Relaxed structures: C2/m TaAs2(20-1) on Cmcm CaAg(001)

5 cells of TaAs2(20-1) on 5 of CaAg(001), with [132] along [310]; the film is strained by +0.6% and −3.8% in the plane and +0.9% along its normal. The learned potential PET-MAD placed the film on the substrate, for up to three pairs of terminations. DFT then relaxed up to 6 Å on each side of the interface, with the rest of the substrate held and the rest of the film rigid, and the same atoms of each slab alone.

The interface (25 Ag, 60 As, 25 Ca and 30 Ta atoms), relaxed in r2SCAN+rVV10:
140
Lattice="5.9692 5.638 0 -7.9589 11.2761 0 0 0 38.4" pbc="T T F"
Ca -1.991 4.098 7.435
Ca 1.989 4.098 7.435
Ca -3.981 9.736 7.435
Ca -0.001 9.736 7.435
Ca -1.991 15.374 7.435
Ag -3.978 6.564 7.46
Ag 0.002 6.564 7.46
Ag 3.981 6.564 7.46
Ag -5.968 12.202 7.46
Ag -1.988 12.202 7.46
Ca 0.001 1.609 9.698
Ag -0.001 4.778 9.685
Ag 3.978 4.778 9.685
Ca -1.989 7.247 9.698
Ca 1.99 7.247 9.698
Ag -5.97 10.416 9.685
Ag -1.991 10.416 9.685
Ag 1.989 10.416 9.685
Ca -3.979 12.885 9.698
Ca 0.001 12.885 9.698
Ca -1.99 4.038 12.002
Ca 1.99 4.038 12.002
Ag -3.979 6.462 12.002
Ag 0 6.462 12.002
Ag 3.979 6.462 12.002
Ca -3.979 9.676 12.002
Ca 0 9.676 12.002
Ag -5.969 12.1 12.002
Ag -1.99 12.1 12.002
Ca -1.99 15.314 12.002
Ag -0.031 4.819 14.325
Ca -2.003 7.205 14.269
Ca 1.968 7.19 14.349
Ag -1.97 10.522 14.347
Ag 1.922 10.458 14.3
Ca 0 12.925 14.328
Ca -3.921 13.013 14.302
Ca 0.033 1.594 14.364
Ag 3.994 4.892 14.408
Ag -5.781 10.567 14.379
Ca -2.162 3.942 16.529
Ag -4.009 6.399 16.607
Ag -0.156 6.459 16.639
Ca -3.775 9.572 16.612
Ca 1.798 4.059 16.68
Ca -0.077 9.618 16.692
Ag -2.075 12.336 16.678
Ca -1.683 15.672 16.682
Ag 3.922 6.47 16.781
Ag -5.445 12.198 16.778
As 2.088 5.966 18.824
As 1.764 9.298 18.804
As -0.265 0.635 18.89
As 2.445 2.487 18.931
As -0.578 4.033 18.887
As -1.116 7.436 18.878
As -5.212 10.358 18.909
As -1.581 10.753 18.873
As -1.928 14.055 18.928
As -4.739 7.062 18.958
Ta 4.015 4.423 19.77
Ta -2.712 5.557 19.781
Ta 3.667 7.806 19.757
Ta -3.6 12.25 19.791
Ta -3.145 8.892 19.851
Ta 0.422 2.397 20.825
Ta 0.033 5.802 20.81
Ta -0.353 9.171 20.792
Ta -7.168 10.263 20.827
Ta -0.821 12.53 20.828
As 2.069 4.303 21.468
As 1.689 7.688 21.461
As -5.126 8.769 21.495
As 1.278 11.065 21.459
As -5.521 12.155 21.508
As -1.694 3.92 21.685
As 4.656 6.159 21.69
As -2.074 7.299 21.704
As -2.51 10.655 21.715
As -2.936 14.039 21.695
As 0.138 2.38 23.577
As -0.256 5.763 23.574
As -0.656 9.149 23.567
As -1.061 12.531 23.577
As -1.457 15.909 23.576
As 2.711 4.277 23.788
As 2.313 7.66 23.788
As -4.452 8.787 23.788
As 1.915 11.042 23.788
As -4.85 12.17 23.788
Ta -1.97 3.894 24.408
Ta 4.397 6.15 24.408
Ta -2.368 7.277 24.408
Ta -2.766 10.66 24.408
Ta -3.164 14.043 24.408
Ta 0.739 4.133 25.531
Ta 0.341 7.516 25.531
Ta -0.057 10.899 25.531
Ta -6.822 12.027 25.531
Ta -0.455 14.282 25.531
As 2.426 5.999 26.146
As -4.339 7.127 26.146
As 2.028 9.382 26.146
As -4.737 10.509 26.146
As -5.135 13.892 26.146
As -0.962 2.273 26.361
As -1.36 5.656 26.361
As -1.758 9.038 26.361
As -2.156 12.421 26.361
As -2.554 15.804 26.361
As 0.492 4.131 28.227
As 0.094 7.514 28.227
As -0.304 10.896 28.227
As -7.069 12.024 28.227
As -0.702 14.279 28.227
As 3.074 6.018 28.45
As -3.691 7.145 28.45
As 2.676 9.4 28.45
As -4.089 10.528 28.45
As -4.487 13.911 28.45
Ta -1.225 2.266 29.09
Ta -1.623 5.649 29.09
Ta -2.021 9.031 29.09
Ta -2.419 12.414 29.09
Ta -2.817 15.797 29.09
Ta 1.517 2.513 30.155
Ta 1.119 5.895 30.155
Ta 0.721 9.278 30.155
Ta -6.044 10.406 30.155
Ta 0.323 12.661 30.155
As 3.142 4.408 30.888
As -3.623 5.535 30.888
As 2.744 7.79 30.888
As -4.021 8.918 30.888
As -4.419 12.301 30.888
As -0.147 0.648 31.039
As -0.545 4.031 31.039
As -0.942 7.414 31.039
As -1.34 10.797 31.039
As -1.738 14.18 31.039

The strained slab of C2/m TaAs2(20-1) alone (60 As and 30 Ta atoms), relaxed in r2SCAN+rVV10:
90
Lattice="5.9692 5.638 0 -7.9589 11.2761 0 0 0 25.6" pbc="T T F"
As -0.163 0.605 6.747
As -0.561 3.988 6.747
As -0.959 7.371 6.747
As -1.357 10.754 6.747
As -1.755 14.136 6.747
As 2.452 2.478 6.789
As 2.054 5.861 6.789
As -4.711 6.989 6.789
As 1.656 9.244 6.789
As -5.109 10.372 6.789
Ta 4.084 4.371 7.582
Ta -2.682 5.499 7.582
Ta 3.686 7.754 7.582
Ta -3.08 8.882 7.582
Ta -3.477 12.265 7.582
Ta 0.449 2.37 8.688
Ta 0.051 5.753 8.688
Ta -0.347 9.136 8.687
Ta -7.112 10.263 8.688
Ta -0.745 12.519 8.688
As 2.132 4.259 9.273
As 1.734 7.642 9.273
As -5.031 8.77 9.274
As 1.336 11.025 9.274
As -5.429 12.153 9.274
As -1.671 3.88 9.504
As 4.696 6.135 9.504
As -2.069 7.263 9.504
As -2.467 10.646 9.504
As -2.865 14.028 9.504
As 0.176 2.363 11.41
As -0.222 5.746 11.41
As -0.62 9.128 11.41
As -1.018 12.511 11.41
As -1.416 15.894 11.41
As 2.745 4.262 11.625
As 2.348 7.645 11.625
As -4.418 8.773 11.625
As 1.95 11.028 11.625
As -4.815 12.156 11.625
Ta -1.935 3.88 12.245
Ta 4.432 6.135 12.245
Ta -2.333 7.263 12.245
Ta -2.731 10.646 12.245
Ta -3.129 14.029 12.245
Ta 0.774 4.119 13.368
Ta 0.376 7.502 13.368
Ta -0.022 10.885 13.368
Ta -6.787 12.012 13.368
Ta -0.42 14.268 13.368
As 2.461 5.985 13.983
As -4.304 7.112 13.983
As 2.063 9.367 13.983
As -4.702 10.495 13.983
As -5.1 13.878 13.983
As -0.927 2.259 14.198
As -1.325 5.641 14.198
As -1.723 9.024 14.198
As -2.121 12.407 14.198
As -2.519 15.79 14.198
As 0.527 4.116 16.064
As 0.129 7.499 16.064
As -0.269 10.882 16.064
As -7.034 12.01 16.064
As -0.667 14.265 16.064
As 3.109 6.003 16.287
As -3.656 7.131 16.287
As 2.711 9.386 16.287
As -4.054 10.514 16.287
As -4.452 13.897 16.287
Ta -1.19 2.252 16.927
Ta -1.588 5.634 16.927
Ta -1.986 9.017 16.927
Ta -2.384 12.4 16.927
Ta -2.782 15.783 16.927
Ta 1.552 2.498 17.992
Ta 1.154 5.881 17.992
Ta 0.756 9.264 17.992
Ta -6.009 10.392 17.992
Ta 0.358 12.647 17.992
As 3.177 4.393 18.725
As -3.589 5.521 18.725
As 2.779 7.776 18.725
As -3.986 8.904 18.725
As -4.385 12.287 18.725
As -0.112 0.634 18.876
As -0.51 4.017 18.876
As -0.908 7.4 18.876
As -1.306 10.783 18.876
As -1.704 14.165 18.876
